Relaxed structures from a DFT study of gaseous HfCl3(SMe); name: trichloro(methanethiolato)hafnium

They can include metastable forms and fragments. An ion may have rearranged or come apart. Learned potentials proposed many of the starting structures.

The neutral form of HfCl3(SMe) (1 C, 3 Cl, 3 H, 1 Hf and 1 S atoms, singlet), relaxed in ωB97X-D3(BJ):
9
pbc="F F F"
Hf 1.133 0.033 0.769
Cl 3.441 -0.088 0.935
Cl 0.378 2.113 1.511
Cl 0.136 -1.675 2.008
C -1.144 -0.064 -1.005
S 0.602 -0.235 -1.526
H -1.58 0.798 -1.507
H -1.681 -0.975 -1.261
H -1.286 0.094 0.075

The cation of HfCl3(SMe) (1 C, 3 Cl, 3 H, 1 Hf and 1 S atoms, charge +1, doublet), relaxed in ωB97X-D3(BJ):
9
pbc="F F F"
Hf -0.766 0.753 -1.338
Cl 1.15 1.982 -1.547
Cl -2.727 1.85 -1.721
Cl -0.632 -1.397 -2.103
C 0.725 -0.706 1.353
S -0.735 0.317 1.22
H 1.512 -0.378 0.672
H 0.414 -1.721 1.074
H 1.059 -0.7 2.389

The anion of HfCl3(SMe) (1 C, 3 Cl, 3 H, 1 Hf and 1 S atoms, charge -1, doublet), relaxed in ωB97X-D3(BJ):
9
pbc="F F F"
Hf 1.201 0.015 0.643
Cl 3.356 0.012 1.745
Cl 0.66 2.359 0.979
Cl 0.377 -2.09 1.534
C -1.238 -0.047 -0.936
S 0.431 -0.23 -1.656
H -1.735 0.829 -1.352
H -1.827 -0.947 -1.115
H -1.225 0.099 0.159

The neutral form of HfCl2(SMe) (1 C, 2 Cl, 3 H, 1 Hf and 1 S atoms, doublet), relaxed in ωB97X-D3(BJ):
8
pbc="F F F"
Hf 0.272 1.508 -0.889
Cl 1.874 0.262 -2.057
Cl -0.2 3.751 -1.317
C -0.331 -1.237 0.843
S -0.983 0.474 0.869
H 0.403 -1.402 0.054
H -1.169 -1.916 0.691
H 0.134 -1.44 1.806

The cation of HfCl2(SMe) (1 C, 2 Cl, 3 H, 1 Hf and 1 S atoms, charge +1, singlet), relaxed in ωB97X-D3(BJ):
8
pbc="F F F"
Hf 0.173 -0.866 1.066
Cl 0.954 -1.241 3.16
Cl 0.846 -2.427 -0.446
C -0.471 0.877 -0.849
S 0.828 1.245 0.393
H -0.037 0.633 -1.816
H -1.126 1.744 -0.914
H -1.167 0.034 -0.595

The anion of HfCl2(SMe) (1 C, 2 Cl, 3 H, 1 Hf and 1 S atoms, charge -1, singlet), relaxed in ωB97X-D3(BJ):
8
pbc="F F F"
Hf 0.314 1.422 -0.746
Cl 2.238 0.132 -1.394
Cl -0.449 3.355 -1.905
C -0.413 -1.109 0.761
S -0.468 0.593 1.427
H -0.295 -1.123 -0.331
H -1.349 -1.622 0.983
H 0.424 -1.648 1.205
